Relaxed surfaces of SrGa2O4 (P21/c)

Miller indices refer to the conventional cell with roughly a = 8.4 Å, b = 9.0 Å, c = 10.7 Å, beta = 94.0°. A slab's termination, or an adsorbate's site, needn't be the most stable one. Unless it was free, the lattice is the bulk crystal's, which may come from another functional.

A (100) slab with Sr4O4 beyond the crystal's formula (Ga32O68Sr20), relaxed in r2SCAN:
120
Lattice="8.9895 0 0 0 10.6872 0 0 0 32.489" pbc="T T F"
O 0.004 1.672 7.729
O 4.491 7.015 7.729
O 4.692 2.63 7.826
O 8.792 7.973 7.826
Sr 6.623 0.983 7.947
Sr 6.861 6.327 7.947
Sr 2.238 2.982 8.233
Sr 2.257 8.326 8.233
O 2.187 0.072 9.054
O 2.308 5.415 9.054
Ga 0.487 0.82 9.25
Ga 4.008 6.164 9.25
Ga 5.101 3.193 9.504
Ga 8.384 8.537 9.504
O 8.374 5.066 9.695
O 5.11 10.41 9.695
O 6.737 2.388 9.89
O 5.299 4.995 9.856
O 6.748 7.732 9.89
O 8.186 10.339 9.856
Ga 3.524 0.514 10.249
Ga 0.97 5.858 10.249
O 0.709 2.337 10.383
O 3.785 7.681 10.383
O 3.719 2.359 10.462
Ga 8.182 3.386 10.452
O 0.776 7.702 10.462
Ga 5.302 8.73 10.452
Sr 6.747 0.667 11.756
Sr 6.737 6.01 11.756
O 1.441 5.241 11.922
O 3.053 10.584 11.922
O 7.593 3.765 12.17
O 5.891 9.108 12.17
Sr 2.173 2.845 12.342
Sr 2.321 8.188 12.342
O 8.446 1.307 13.369
O 5.038 6.651 13.369
Ga 3.661 0.191 13.646
Ga 0.834 5.535 13.646
O 5.209 1.189 13.784
Ga 8.042 3.057 13.798
O 8.275 6.533 13.784
Ga 5.443 8.401 13.798
O 3.735 3.913 14.085
O 0.759 9.256 14.085
O 2.265 1.183 14.329
O 2.23 6.526 14.329
Ga 0.607 0.36 14.435
O 0.61 3.869 14.406
Ga 3.888 5.704 14.435
O 3.884 9.212 14.406
Ga 5.025 2.779 14.728
Ga 8.46 8.123 14.728
O 6.701 3.468 14.976
O 6.783 8.812 14.976
O 8.937 0.808 16.101
O 4.547 6.152 16.101
Sr 6.438 0.243 16.23
Sr 7.047 5.587 16.23
Sr 1.943 2.774 16.259
Sr 2.552 8.118 16.259
O 4.442 2.209 16.388
O 0.053 7.553 16.388
O 2.288 4.893 17.513
O 2.206 10.236 17.513
Ga 0.53 0.238 17.761
Ga 3.965 5.582 17.761
Ga 5.101 2.657 18.054
O 8.379 4.492 18.083
Ga 8.383 8.001 18.054
O 5.105 9.836 18.083
O 6.759 1.835 18.16
O 6.725 7.178 18.16
O 5.254 4.448 18.404
O 8.23 9.792 18.404
O 0.715 1.828 18.705
Ga 0.948 5.304 18.691
O 3.78 7.171 18.705
Ga 3.547 10.647 18.691
Ga 8.156 2.826 18.843
Ga 5.329 8.17 18.843
O 3.951 1.71 19.12
O 0.544 7.054 19.12
Sr 6.668 0.173 20.147
Sr 6.816 5.516 20.147
O 1.396 4.596 20.319
O 3.099 9.94 20.319
O 7.548 3.12 20.567
O 5.936 8.464 20.567
Sr 2.252 2.35 20.733
Sr 2.242 7.694 20.733
O 8.214 0.659 22.027
Ga 0.807 4.974 22.037
O 5.27 6.002 22.027
Ga 3.687 10.318 22.037
O 5.204 0.68 22.106
O 8.28 6.024 22.106
Ga 8.019 2.503 22.24
Ga 5.465 7.847 22.24
O 2.242 0.629 22.599
O 3.691 3.365 22.633
O 2.253 5.973 22.599
O 0.804 8.709 22.633
O 0.616 3.294 22.794
O 3.879 8.638 22.794
Ga 3.889 5.168 22.985
Ga 0.606 10.511 22.985
Ga 4.981 2.197 23.239
Ga 8.503 7.541 23.239
O 6.682 2.946 23.435
O 6.803 8.289 23.435
Sr 6.732 0.035 24.256
Sr 6.752 5.379 24.256
Sr 2.128 2.034 24.542
Sr 2.367 7.378 24.542
O 0.198 0.388 24.663
O 4.297 5.731 24.663
O 4.499 1.346 24.76
O 8.985 6.689 24.76

A (100) slab with Sr7O8 beyond the crystal's formula (Ga66O140Sr40), relaxed in r2SCAN:
246
Lattice="10.6872 0 0 0 17.9791 0 0 0 36.4749" pbc="T T F"
O 9.739 16.574 7.989
O 9.612 1.951 8.494
Ga 9.907 0.183 8.817
Sr 7.428 2.318 9.337
O 0.884 0.252 9.734
Sr 0.888 2.775 9.743
O 7.128 4.64 9.69
O 7.052 13.456 9.719
O 2.714 4.513 9.827
O 1.704 8.999 9.767
Sr 8.743 15.346 9.797
O 8.002 9.234 9.854
O 2.691 13.23 9.883
Sr 6.318 11.113 9.983
Sr 1.023 11.367 9.981
O 8.468 17.845 10.089
Sr 8.328 6.785 10.251
Sr 3.112 6.857 10.266
Sr 2.919 15.61 10.298
O 5.527 6.706 11.022
O 0.284 15.714 11.037
O 0.051 6.834 11.088
O 5.327 15.638 11.101
Ga 6.196 4.952 11.226
Ga 6.231 14.033 11.243
Ga 0.833 8.502 11.286
Ga 0.698 17.504 11.411
Ga 3.22 3.93 11.485
Ga 8.569 9.625 11.538
Ga 3.279 12.836 11.566
O 5.042 0.613 11.688
O 7.856 2.241 11.72
O 2.361 2.29 11.725
O 10.437 3.913 11.689
O 5.07 9.588 11.697
O 10.418 12.874 11.668
Ga 8.551 0.509 11.813
O 5.091 12.674 11.841
O 10.374 9.818 11.871
O 2.424 11.225 11.928
O 7.754 11.252 11.912
O 4.984 3.814 11.96
O 2.383 17.307 12.184
Ga 0.526 5.497 12.27
Ga 5.894 8.017 12.263
O 7.755 14.241 12.346
Ga 0.576 14.402 12.291
Ga 5.737 16.998 12.284
O 10.267 0.512 12.449
Ga 3.375 0.889 12.362
Ga 8.765 3.68 12.443
O 7.71 5.187 12.363
O 2.357 8.271 12.398
O 2.352 5.269 12.49
O 7.73 8.249 12.496
Ga 3.412 9.779 12.5
Ga 8.75 12.696 12.47
O 2.418 14.205 12.518
O 7.463 17.421 12.808
Sr 6.033 2.174 13.616
Sr 0.74 2.279 13.763
Sr 0.694 11.233 13.794
Sr 6.036 11.223 13.77
O 10.587 5.938 13.944
O 5.231 7.561 13.917
O 10.651 14.921 13.942
O 5.072 16.524 13.94
O 3.667 1.487 14.105
O 9.112 3.061 14.143
O 3.789 10.39 14.201
O 9.147 12.117 14.179
Sr 8.191 6.641 14.343
Sr 8.245 15.686 14.338
Sr 2.845 6.795 14.369
Sr 2.764 15.875 14.351
O 1.331 0.488 15.331
O 6.636 3.907 15.316
O 1.33 9.502 15.355
O 6.661 12.93 15.352
Ga 5.52 17.134 15.621
Ga 0.176 5.32 15.669
Ga 5.54 8.139 15.653
Ga 0.204 14.311 15.684
O 6.509 0.71 15.781
Ga 3.066 0.963 15.762
Ga 8.382 3.513 15.765
O 1.172 3.776 15.824
O 6.536 9.69 15.793
Ga 3.066 9.931 15.822
Ga 8.406 12.54 15.804
O 1.183 12.753 15.83
O 3.904 5.251 16.087
O 9.259 8.226 16.068
O 3.904 14.245 16.051
O 9.258 17.194 16.125
O 6.523 6.725 16.305
O 6.538 15.743 16.279
Ga 5.701 5.057 16.393
O 9.18 5.084 16.382
O 1.171 6.714 16.354
Ga 0.359 8.378 16.432
O 3.878 8.372 16.42
Ga 5.697 14.096 16.394
O 9.215 14.093 16.413
O 1.178 15.709 16.37
Ga 0.364 17.378 16.443
O 3.873 17.402 16.415
Ga 8.106 0.517 16.71
Ga 2.777 3.965 16.745
Ga 8.132 9.511 16.728
Ga 2.791 12.972 16.748
O 8.816 2.186 16.95
O 3.452 2.284 16.968
O 8.821 11.19 16.969
O 3.454 11.28 16.995
O 0.829 0.065 18.099
O 6.131 4.41 18.069
O 0.797 9.061 18.091
O 6.136 13.433 18.064
Sr 5.573 1.894 18.191
Sr 0.239 2.538 18.233
Sr 8.101 6.414 18.245
Sr 5.588 10.94 18.208
Sr 0.26 11.565 18.23
Sr 8.122 15.441 18.242
Sr 2.773 7.039 18.267
Sr 2.788 16.085 18.283
O 2.225 4.546 18.411
O 7.564 8.918 18.384
O 2.23 13.569 18.406
O 7.532 17.914 18.375
O 4.907 6.699 19.48
O 10.227 6.789 19.506
O 4.909 15.695 19.507
O 10.232 15.793 19.525
Ga 5.57 5.007 19.726
Ga 0.229 8.468 19.747
Ga 5.584 14.015 19.73
Ga 0.255 17.463 19.765
Ga 7.997 0.601 20.032
Ga 8.001 9.601 20.042
O 4.487 0.577 20.06
O 7.183 2.27 20.104
Ga 2.663 3.883 20.081
O 9.833 3.886 20.062
O 4.483 9.607 20.055
O 7.19 11.265 20.121
Ga 2.66 12.922 20.082
O 9.868 12.895 20.093
O 1.823 2.236 20.195
O 1.838 11.254 20.17
O 9.79 0.785 20.35
O 4.456 3.734 20.424
O 9.789 9.753 20.407
O 4.457 12.728 20.388
O 7.177 5.226 20.645
Ga 10.642 5.439 20.671
Ga 5.295 8.048 20.653
O 1.825 8.289 20.682
O 7.189 14.204 20.651
Ga 10.666 14.467 20.71
Ga 5.294 17.016 20.713
O 1.852 17.269 20.694
Ga 8.157 3.668 20.791
Ga 2.821 9.84 20.822
Ga 8.185 12.659 20.806
Ga 2.84 0.845 20.854
O 1.7 5.049 21.123
O 7.031 8.477 21.12
O 7.03 17.491 21.144
O 1.725 14.072 21.159
Sr 5.597 2.104 22.124
Sr 0.116 2.293 22.137
Sr 5.516 11.184 22.106
Sr 0.169 11.338 22.132
O 9.901 5.862 22.296
O 4.572 7.589 22.274
O 9.936 14.918 22.332
O 4.694 16.492 22.37
O 3.288 1.455 22.535
O 8.397 3.058 22.533
O 8.461 12.041 22.531
O 3.13 10.418 22.558
Sr 7.666 6.746 22.681
Sr 2.325 6.756 22.705
Sr 7.621 15.701 22.712
Sr 2.328 15.805 22.859
O 0.898 0.558 23.667
O 5.943 3.774 23.957
Ga 10.298 5.283 24.005
Ga 4.949 8.201 23.975
O 0.631 9.73 23.979
O 6.008 12.71 23.985
Ga 10.283 14.299 24.031
O 8.781 17.467 24.026
O 0.606 3.738 24.129
O 6.004 9.708 24.077
O 0.65 12.792 24.112
Ga 4.986 17.09 24.113
Ga 2.624 0.981 24.191
Ga 7.784 3.577 24.183
Ga 2.467 9.962 24.212
Ga 7.835 12.483 24.204
O 5.977 0.672 24.291
O 5.937 6.754 24.547
O 3.377 14.165 24.515
O 3.27 5.305 24.634
O 0.607 6.727 24.563
O 8.675 8.161 24.603
Ga 10.497 17.47 24.662
O 8.63 5.105 24.807
O 3.29 8.391 24.778
O 8.611 14.066 24.786
O 0.505 15.738 24.755
O 6 15.689 24.75
O 3.318 17.366 24.787
Ga 5.081 5.143 24.909
Ga 10.48 8.354 24.937
Ga 5.141 14.049 24.989
Ga 7.663 0.475 25.064
Ga 2.13 3.946 25.231
Ga 7.528 9.477 25.189
Ga 2.165 13.027 25.249
O 3.034 2.341 25.374
O 8.077 2.265 25.438
O 8.31 11.145 25.387
O 2.834 11.273 25.452
Sr 5.442 2.369 26.177
Sr 5.249 11.122 26.209
Sr 0.033 11.194 26.224
O 10.58 0.134 26.386
Sr 7.338 6.612 26.494
Sr 2.043 6.866 26.492
O 5.67 4.749 26.592
O 0.359 8.745 26.621
O 5.647 13.466 26.648
Sr 10.305 2.633 26.678
O 6.657 8.98 26.708
Sr 7.473 15.204 26.732
O 7.477 17.727 26.741
O 1.309 4.523 26.756
O 1.233 13.339 26.785
Sr 0.933 15.661 27.138
Ga 9.141 17.796 27.658
O 9.436 16.028 27.981
O 9.309 1.405 28.486

A (100) slab with Sr7O8 beyond the crystal's formula (Ga66O140Sr40, net moment 2 μB), relaxed in r2SCAN:
246
Lattice="10.6872 0 0 0 17.9791 0 0 0 36.4749" pbc="T T F"
O 9.861 16.629 7.94
O 9.577 2.002 8.5
Ga 9.883 0.274 8.891
Sr 7.387 2.398 9.336
O 0.885 0.219 9.689
Sr 0.889 2.825 9.745
O 7.12 4.684 9.682
O 7.062 13.457 9.724
O 2.678 4.542 9.837
O 1.698 8.999 9.765
O 8.008 9.251 9.861
O 2.7 13.226 9.876
Sr 6.339 11.115 9.982
Sr 1.029 11.337 9.969
Sr 8.726 15.291 9.969
O 8.472 17.8 10.067
Sr 3.101 6.879 10.238
Sr 8.332 6.805 10.255
Sr 2.961 15.591 10.311
O 5.507 6.721 11.033
O 0.3 15.718 11.026
O 0.051 6.832 11.1
O 5.346 15.639 11.099
Ga 6.187 4.975 11.221
Ga 6.225 14.017 11.239
Ga 0.835 8.503 11.279
Ga 0.723 17.505 11.398
Ga 3.209 3.948 11.478
Ga 8.57 9.628 11.546
Ga 3.276 12.824 11.56
O 10.403 12.902 11.633
O 5.063 0.615 11.695
O 7.853 2.236 11.7
O 2.366 2.284 11.698
O 10.428 3.913 11.695
O 5.072 9.601 11.711
Ga 8.548 0.511 11.791
O 4.98 3.815 11.935
O 10.376 9.819 11.883
O 2.417 11.223 11.929
O 7.751 11.252 11.939
O 5.087 12.676 11.854
O 2.402 17.312 12.164
Ga 0.523 5.497 12.282
Ga 5.892 8.027 12.27
O 7.773 14.258 12.325
Ga 0.589 14.4 12.289
Ga 5.753 16.997 12.287
O 10.28 0.546 12.385
Ga 3.389 0.9 12.35
Ga 8.755 3.68 12.444
O 7.691 5.178 12.378
O 2.354 8.262 12.408
O 7.73 8.249 12.502
Ga 3.404 9.771 12.497
Ga 8.753 12.698 12.47
O 2.428 14.207 12.511
O 2.334 5.225 12.551
O 7.497 17.385 12.776
Sr 6.028 2.205 13.614
Sr 0.745 2.302 13.75
Sr 0.703 11.221 13.794
Sr 6.017 11.223 13.775
O 10.554 5.921 13.949
O 5.24 7.562 13.928
O 10.662 14.94 13.931
O 5.091 16.52 13.941
O 3.667 1.494 14.096
O 9.088 3.036 14.139
O 3.771 10.392 14.2
O 9.182 12.154 14.177
Sr 8.174 6.638 14.346
Sr 2.776 15.877 14.349
Sr 2.855 6.792 14.37
Sr 8.236 15.672 14.352
O 1.326 0.5 15.321
O 6.63 3.916 15.324
O 6.679 12.955 15.329
O 1.322 9.51 15.37
Ga 5.522 17.14 15.624
Ga 0.169 5.32 15.672
Ga 5.54 8.144 15.662
Ga 0.212 14.318 15.673
O 6.511 0.714 15.778
Ga 3.063 0.971 15.754
Ga 8.378 3.51 15.765
O 1.164 3.774 15.834
O 6.531 9.699 15.799
Ga 3.062 9.933 15.826
Ga 8.417 12.549 15.798
O 1.192 12.762 15.816
O 3.913 14.246 16.041
O 3.9 5.258 16.106
O 9.254 8.226 16.068
O 9.26 17.198 16.119
O 1.169 6.713 16.349
O 6.518 6.73 16.322
O 6.537 15.751 16.291
Ga 5.697 5.062 16.407
O 9.176 5.077 16.391
Ga 0.354 8.375 16.434
O 3.877 8.377 16.426
Ga 5.705 14.1 16.389
O 9.226 14.103 16.411
O 1.185 15.718 16.36
Ga 0.366 17.385 16.436
O 3.869 17.407 16.405
Ga 8.105 0.515 16.712
Ga 8.132 9.516 16.725
Ga 2.796 12.976 16.74
Ga 2.771 3.967 16.752
O 8.807 2.187 16.956
O 3.454 2.288 16.963
O 8.826 11.194 16.958
O 3.457 11.285 16.993
O 0.828 0.067 18.096
O 6.129 4.405 18.08
O 0.793 9.053 18.093
O 6.143 13.431 18.055
Sr 5.574 1.893 18.193
Sr 0.231 2.541 18.228
Sr 5.586 10.939 18.214
Sr 0.263 11.563 18.223
Sr 8.13 15.438 18.247
Sr 8.098 6.416 18.252
Sr 2.775 7.04 18.261
Sr 2.787 16.086 18.282
O 2.218 4.548 18.42
O 7.568 8.926 18.382
O 2.232 13.574 18.395
O 7.533 17.912 18.379
O 4.903 6.694 19.481
O 10.222 6.785 19.517
O 4.906 15.691 19.512
O 10.241 15.792 19.519
Ga 5.565 5.003 19.735
Ga 0.229 8.463 19.75
Ga 5.59 14.012 19.723
Ga 0.255 17.464 19.763
Ga 7.994 0.594 20.039
O 4.484 9.602 20.049
Ga 8.007 9.604 20.041
O 4.492 0.572 20.07
O 7.176 2.261 20.115
Ga 2.656 3.879 20.086
O 9.822 3.877 20.064
O 7.192 11.266 20.126
Ga 2.664 12.918 20.068
O 9.872 12.902 20.083
O 1.823 2.228 20.184
O 1.843 11.249 20.153
O 9.789 0.781 20.356
O 4.448 3.733 20.434
O 9.794 9.753 20.407
O 4.461 12.722 20.369
Ga 5.299 8.046 20.649
O 7.196 14.205 20.641
O 7.169 5.217 20.659
Ga 10.631 5.43 20.677
O 1.83 8.28 20.676
Ga 10.671 14.469 20.71
Ga 5.298 17.008 20.721
O 1.85 17.265 20.697
Ga 8.149 3.661 20.802
Ga 2.821 9.836 20.813
Ga 8.192 12.659 20.803
Ga 2.839 0.839 20.851
O 1.682 5.024 21.146
O 7.038 8.469 21.105
O 1.73 14.063 21.151
O 7.034 17.479 21.154
Sr 5.585 2.102 22.126
Sr 0.124 2.307 22.123
Sr 5.506 11.187 22.105
Sr 0.186 11.341 22.129
O 9.867 5.825 22.297
O 4.59 7.587 22.275
O 9.96 14.943 22.336
O 4.694 16.486 22.379
O 3.27 1.459 22.534
O 8.386 3.039 22.543
O 3.121 10.417 22.547
O 8.494 12.059 22.526
Sr 2.344 6.756 22.7
Sr 7.658 6.758 22.68
Sr 7.616 15.677 22.725
Sr 2.333 15.774 22.861
O 0.864 0.594 23.698
O 6.026 12.754 23.924
O 5.933 3.772 23.964
Ga 10.295 5.281 24.005
Ga 4.957 8.208 23.978
O 0.631 9.73 23.973
Ga 10.293 14.299 24.031
O 0.588 3.721 24.15
O 6.007 9.717 24.067
O 0.669 12.802 24.097
Ga 4.972 17.079 24.125
O 8.768 17.433 24.09
Ga 2.608 0.982 24.188
Ga 7.772 3.579 24.186
Ga 2.468 9.952 24.205
Ga 7.838 12.482 24.193
O 5.958 0.667 24.311
O 0.61 6.727 24.536
O 5.943 6.756 24.546
O 3.381 14.165 24.54
O 3.274 5.303 24.621
O 8.672 8.16 24.592
Ga 10.5 17.468 24.684
O 8.645 5.077 24.842
O 3.289 8.378 24.764
O 8.62 14.066 24.78
O 0.508 15.743 24.775
O 5.995 15.695 24.777
O 3.298 17.364 24.78
Ga 5.084 5.155 24.915
Ga 10.478 8.351 24.929
Ga 5.152 14.031 24.997
Ga 7.638 0.474 25.077
Ga 2.136 3.962 25.236
Ga 7.525 9.476 25.196
Ga 2.174 13.004 25.254
O 3.015 2.34 25.376
O 8.061 2.261 25.449
O 8.309 11.147 25.375
O 2.854 11.258 25.442
Sr 5.4 2.388 26.164
Sr 5.26 11.1 26.237
Sr 0.028 11.175 26.22
O 10.576 0.179 26.407
Sr 10.322 2.688 26.506
Sr 7.332 6.642 26.506
Sr 2.022 6.864 26.492
O 5.66 4.753 26.599
O 0.353 8.729 26.614
O 5.683 13.438 26.638
O 6.663 8.98 26.71
Sr 7.472 15.154 26.73
O 1.299 4.522 26.751
O 1.241 13.295 26.793
O 7.476 17.76 26.786
Sr 0.973 15.581 27.139
Ga 9.165 17.705 27.584
O 9.471 15.977 27.975
O 9.187 1.35 28.535

A (100) slab with Sr7O6 beyond the crystal's formula (Ga66O138Sr40, net moment 2 μB), relaxed in r2SCAN:
244
Lattice="10.6872 0 0 0 17.9791 0 0 0 35.1081" pbc="T T F"
O 9.714 11.169 7.807
Ga 10.003 9.366 7.974
Sr 7.512 11.437 8.556
O 0.949 9.244 8.951
O 7.118 13.693 8.98
O 1.675 0.012 9.073
O 7.041 4.465 9.105
Sr 0.968 11.851 9.061
O 8.018 0.254 9.172
O 2.64 4.222 9.198
O 8.567 8.915 9.175
O 2.719 13.603 9.21
Sr 6.345 2.106 9.298
Sr 0.963 2.337 9.296
Sr 3.144 15.928 9.51
Sr 8.524 6.461 9.624
Sr 2.916 6.585 9.597
Sr 8.345 15.784 9.565
O 0.259 6.752 10.336
O 5.515 15.709 10.346
O 5.287 6.596 10.409
O 0.054 15.803 10.427
Ga 6.193 13.961 10.523
Ga 6.145 4.961 10.602
Ga 0.737 8.55 10.641
Ga 0.834 17.475 10.594
Ga 3.221 12.97 10.842
Ga 8.567 0.617 10.866
Ga 3.212 3.817 10.881
O 5.058 0.592 11.012
O 10.365 3.914 10.985
Ga 8.588 9.507 10.951
O 5.113 9.59 11.048
O 7.837 11.2 10.986
O 2.414 11.279 11.016
O 10.434 12.885 11.021
O 10.371 0.811 11.203
O 5.013 3.631 11.197
O 2.372 2.211 11.252
O 7.732 2.231 11.264
O 4.989 12.835 11.291
O 2.409 8.323 11.45
Ga 0.551 5.43 11.601
Ga 5.781 7.966 11.55
O 10.284 9.556 11.639
Ga 0.515 14.475 11.617
Ga 5.89 17.01 11.589
O 7.668 5.189 11.739
O 7.633 8.116 11.691
Ga 3.415 9.878 11.65
Ga 8.755 12.637 11.744
O 7.697 14.138 11.686
O 2.366 17.229 11.704
Ga 3.394 0.777 11.806
Ga 8.721 3.676 11.817
O 2.387 5.219 11.829
O 7.729 17.217 11.815
O 2.3 14.147 11.973
Sr 6.017 11.253 12.926
Sr 0.751 11.299 13.037
Sr 0.676 2.22 13.116
Sr 6.014 2.222 13.11
O 10.586 5.947 13.235
O 5.227 7.494 13.246
O 10.522 14.909 13.273
O 5.254 16.545 13.254
O 3.692 10.448 13.406
O 9.069 11.994 13.447
O 3.773 1.38 13.51
O 9.142 3.104 13.518
Sr 2.832 6.89 13.635
Sr 8.187 6.698 13.67
Sr 8.157 15.609 13.66
Sr 2.862 15.788 13.692
O 1.324 9.514 14.642
O 1.324 0.507 14.676
O 6.658 3.948 14.679
O 6.637 12.915 14.654
Ga 5.542 8.151 14.944
Ga 0.195 5.338 14.967
O 6.56 9.685 15.031
Ga 0.172 14.307 14.985
Ga 5.54 17.131 14.989
O 6.527 0.708 15.131
Ga 3.059 0.937 15.139
Ga 8.402 3.553 15.134
O 1.181 3.782 15.113
Ga 3.068 9.963 15.062
Ga 8.385 12.493 15.077
O 1.166 12.756 15.144
O 3.907 5.269 15.362
O 9.265 8.208 15.443
O 3.909 14.246 15.42
O 9.25 17.21 15.387
O 1.197 6.733 15.627
O 6.531 6.762 15.644
Ga 5.696 5.11 15.726
O 9.216 5.114 15.724
Ga 0.375 8.396 15.741
O 3.876 8.407 15.688
Ga 5.701 14.054 15.74
O 9.184 14.053 15.714
O 1.172 15.699 15.665
O 6.519 15.722 15.656
Ga 0.351 17.358 15.747
O 3.876 17.366 15.75
Ga 2.783 3.986 16.037
Ga 8.114 9.507 16.035
Ga 8.132 0.521 16.052
Ga 2.776 12.953 16.051
O 8.808 2.205 16.304
O 3.459 2.302 16.29
O 8.804 11.18 16.283
O 3.48 11.279 16.264
O 0.79 0.074 17.4
O 6.135 4.447 17.391
O 0.85 9.037 17.411
O 6.136 13.396 17.412
Sr 5.589 1.954 17.523
Sr 0.25 2.579 17.542
Sr 5.576 10.905 17.545
Sr 0.234 11.535 17.531
Sr 8.127 6.444 17.577
Sr 2.785 7.074 17.564
Sr 8.111 15.4 17.566
Sr 2.772 16.026 17.585
O 2.225 4.583 17.696
O 7.511 8.942 17.697
O 2.226 13.532 17.717
O 7.571 17.906 17.708
O 4.881 6.7 18.844
O 10.244 6.799 18.825
O 4.902 15.677 18.818
O 10.241 15.774 18.804
Ga 5.584 5.026 19.057
Ga 0.247 8.472 19.073
Ga 5.578 13.993 19.071
Ga 0.229 17.458 19.056
O 4.484 0.614 19.358
Ga 8.01 0.621 19.361
O 7.189 2.28 19.443
Ga 2.66 3.925 19.368
O 9.864 3.926 19.394
O 4.485 9.572 19.42
Ga 7.986 9.583 19.367
Ga 2.664 12.869 19.383
O 9.832 12.865 19.384
O 1.842 2.257 19.453
O 1.83 11.217 19.464
O 7.164 11.246 19.481
O 9.798 0.769 19.721
O 4.452 3.733 19.688
O 9.783 9.771 19.666
O 4.454 12.711 19.746
O 7.195 5.223 19.964
Ga 10.663 5.486 20.031
Ga 5.293 8.016 20.046
O 7.18 14.197 19.995
Ga 10.646 14.426 19.974
Ga 5.302 17.042 19.969
O 1.833 17.271 19.977
Ga 2.821 0.848 20.119
Ga 8.189 3.672 20.123
O 1.801 8.294 20.077
Ga 8.166 12.641 20.141
Ga 2.819 9.828 20.164
O 1.703 14.031 20.429
O 7.037 17.472 20.432
O 1.724 5.064 20.454
O 7.037 8.465 20.466
Sr 5.499 2.191 21.416
Sr 0.204 2.37 21.448
Sr 0.174 11.281 21.439
Sr 5.529 11.089 21.473
O 9.906 14.875 21.59
O 4.588 16.599 21.598
O 9.979 5.985 21.661
O 4.669 7.531 21.702
O 8.526 3.07 21.836
O 3.107 1.434 21.854
O 3.134 10.485 21.863
O 8.462 12.032 21.873
Sr 2.347 15.757 21.999
Sr 7.685 15.759 21.992
Sr 7.61 6.68 22.071
Sr 2.344 6.726 22.182
O 6.061 3.832 23.135
O 0.632 0.762 23.293
O 5.973 12.76 23.279
Ga 10.327 14.303 23.291
Ga 4.967 17.203 23.302
O 5.995 0.75 23.404
O 0.664 3.841 23.422
Ga 10.293 5.342 23.364
O 0.727 9.863 23.417
O 0.693 12.79 23.369
Ga 2.471 0.969 23.519
Ga 7.846 3.505 23.491
Ga 4.946 8.101 23.458
O 8.764 8.423 23.469
Ga 7.81 12.549 23.507
Ga 2.58 10.013 23.558
O 5.951 9.656 23.658
O 3.371 5.144 23.818
O 0.628 15.749 23.844
O 3.348 14.348 23.911
O 5.989 15.768 23.856
O 8.677 17.168 23.905
O 8.614 5.094 24.087
O 5.947 6.7 24.092
O 0.523 6.78 24.122
O 3.248 8.389 24.06
O 8.683 14.065 24.124
O 3.303 17.387 24.096
Ga 10.46 8.472 24.157
Ga 5.149 14.162 24.227
Ga 10.481 17.362 24.242
Ga 5.14 5.009 24.266
Ga 7.527 0.504 24.514
Ga 7.624 9.429 24.467
Ga 2.216 13.018 24.506
Ga 2.168 4.018 24.585
O 8.307 2.176 24.682
O 3.074 11.383 24.699
O 2.846 2.27 24.762
O 8.102 11.227 24.772
Sr 0.016 2.195 25.543
Sr 5.445 11.394 25.511
Sr 10.524 11.519 25.484
Sr 5.217 2.051 25.598
Sr 7.398 15.642 25.812
Sr 2.016 15.873 25.81
O 5.642 4.376 25.898
O 10.481 9.064 25.933
O 5.721 13.757 25.91
O 0.343 17.725 25.936
Sr 7.393 6.128 26.047
O 1.32 13.514 26.004
O 6.686 17.967 26.035
O 1.243 4.286 26.128
O 7.412 8.735 26.157
Sr 0.849 6.542 26.552
Ga 9.045 8.613 27.134
O 9.334 6.81 27.301
